Relaxed surfaces of BiSn4 (R-3m)

Miller indices refer to the conventional cell with roughly a = 4.4 Å, c = 27.0 Å. A slab's termination, or an adsorbate's site, needn't be the most stable one. Unless it was free, the lattice is the bulk crystal's, which may come from another functional.

A (01-15) slab (5 Bi and 20 Sn atoms), relaxed in r2SCAN with the first 5 atoms held:
25
Lattice="4.3832 0 0 2.1916 10.9559 0 0 0 26.9495" pbc="T T F"
Sn 2.192 6.515 13.436
Sn 4.383 8.695 13.428
Sn 2.192 2.253 13.521
Sn 4.383 4.433 13.514
Bi 2.192 10.952 13.475
Bi 4.37 4.398 6.89
Sn 2.174 2.02 7.297
Sn 2.174 10.857 7.307
Sn 4.363 8.814 7.354
Sn 2.178 6.513 7.521
Sn 4.385 4.322 9.898
Sn 4.384 8.58 10.324
Sn 2.192 10.727 10.296
Bi 2.185 2.088 10.354
Sn 2.186 6.471 10.505
Sn 4.389 4.477 16.445
Sn 2.191 2.368 16.626
Bi 4.39 8.86 16.595
Sn 4.383 0.221 16.653
Sn 2.19 6.626 17.052
Sn 4.396 4.435 19.429
Sn 0.018 0.091 19.643
Sn 2.212 2.134 19.596
Sn 4.4 8.928 19.653
Bi 2.204 6.55 20.059

A (01-18) slab (12 Bi and 48 Sn atoms), relaxed in r2SCAN with the first 26 atoms held:
60
Lattice="8.7663 0 0 0 13.5082 0 0 0 29.5412" pbc="T T F"
Sn 2.192 5.633 11.694
Sn 6.575 5.633 11.694
Bi 0 7.819 12.257
Bi 4.383 7.819 12.257
Sn 2.192 10.005 12.82
Sn 6.575 10.005 12.82
Sn 0 12.129 13.313
Sn 4.383 12.129 13.313
Sn 2.192 0.665 13.715
Sn 6.575 0.665 13.715
Sn 0 2.788 14.207
Sn 4.383 2.788 14.207
Bi 2.192 4.975 14.771
Bi 6.575 4.975 14.771
Sn 0 7.161 15.334
Sn 4.383 7.161 15.334
Sn 2.192 9.285 15.826
Sn 6.575 9.285 15.826
Sn 0 11.328 16.228
Sn 4.383 11.328 16.228
Sn 2.192 13.452 16.721
Sn 6.575 13.452 16.721
Bi 0 2.13 17.284
Bi 4.383 2.13 17.284
Sn 2.192 4.316 17.847
Sn 6.575 4.316 17.847
Bi 0 0.262 7.09
Sn 1.843 2.379 8.051
Sn 6.923 2.379 8.051
Sn 4.383 4.314 8.258
Sn 0 4.699 8.278
Sn 2.309 6.453 8.812
Sn 6.458 6.453 8.812
Sn 0 8.475 9.249
Sn 4.383 8.603 9.279
Bi 2.139 10.716 9.823
Bi 6.627 10.716 9.823
Sn 0 13 9.973
Sn 4.383 12.786 10.412
Sn 2.245 1.453 10.84
Sn 6.521 1.453 10.84
Sn 0 3.532 11.089
Sn 4.383 3.56 11.151
Sn 4.383 6.389 18.39
Sn 0 6.417 18.452
Sn 2.245 8.496 18.701
Sn 6.521 8.496 18.701
Sn 4.383 10.672 19.129
Sn 0 10.458 19.568
Bi 2.139 12.741 19.718
Bi 6.627 12.741 19.718
Sn 4.383 1.346 20.262
Sn 0 1.475 20.292
Sn 2.309 3.497 20.73
Sn 6.458 3.497 20.73
Sn 0 5.251 21.263
Sn 4.383 5.635 21.283
Sn 1.843 7.57 21.49
Sn 6.923 7.57 21.49
Bi 0 9.687 22.451

A (01-12) slab (4 Bi and 16 Sn atoms), relaxed in r2SCAN with the first 8 atoms held:
20
Lattice="4.3832 0 0 0 9.2957 0 0 0 28.3617" pbc="T T F"
Sn 0 6.119 11.591
Sn 2.192 4.066 12.325
Sn 0 2.129 13.092
Sn 2.192 0.077 13.827
Bi 0 7.229 14.535
Sn 2.192 5.085 15.244
Sn 0 3.033 15.978
Sn 2.192 1.096 16.745
Bi 0 9.136 7.066
Sn 2.192 7.332 8.031
Sn 0 5.103 8.759
Sn 2.192 3.12 9.537
Sn 0 1.071 9.763
Bi 2.192 8.216 10.982
Sn 0 8.377 17.367
Bi 2.192 6.212 18.491
Sn 0 4.092 18.745
Sn 2.192 1.919 19.655
Sn 0 9.263 20.204
Sn 2.192 7.556 21.21

A (11-26) slab (6 Bi and 24 Sn atoms), relaxed in r2SCAN with the first 12 atoms held:
30
Lattice="7.5918 0 0 2.5306 9.9609 0 0 0 26.5905" pbc="T T F"
Sn 7.592 7.782 11.166
Sn 1.265 3.46 11.489
Sn 5.061 9.376 11.947
Bi 6.327 5.139 12.311
Sn 7.592 0.902 12.675
Sn 3.796 6.818 13.134
Sn 5.061 2.496 13.457
Sn 8.857 8.412 13.915
Bi 2.531 4.175 14.279
Sn 6.327 9.898 14.643
Sn 7.592 5.854 15.102
Sn 1.265 1.531 15.425
Sn 4.674 0.162 7.716
Sn 1.811 1.08 7.777
Bi 6.561 7.285 8.377
Sn 7.702 3.282 8.789
Sn 4.023 8.494 9.321
Sn 4.987 4.199 9.698
Sn 6.62 0.675 9.848
Sn 3.544 1.657 10.27
Bi 2.55 6.127 10.453
Bi 6.307 3.187 16.138
Sn 5.313 7.657 16.321
Sn 2.237 8.638 16.743
Sn 3.87 5.115 16.893
Sn 4.834 0.82 17.27
Sn 8.747 6.032 17.801
Bi 2.296 2.029 18.214
Sn 7.046 8.234 18.814
Sn 4.184 9.152 18.875
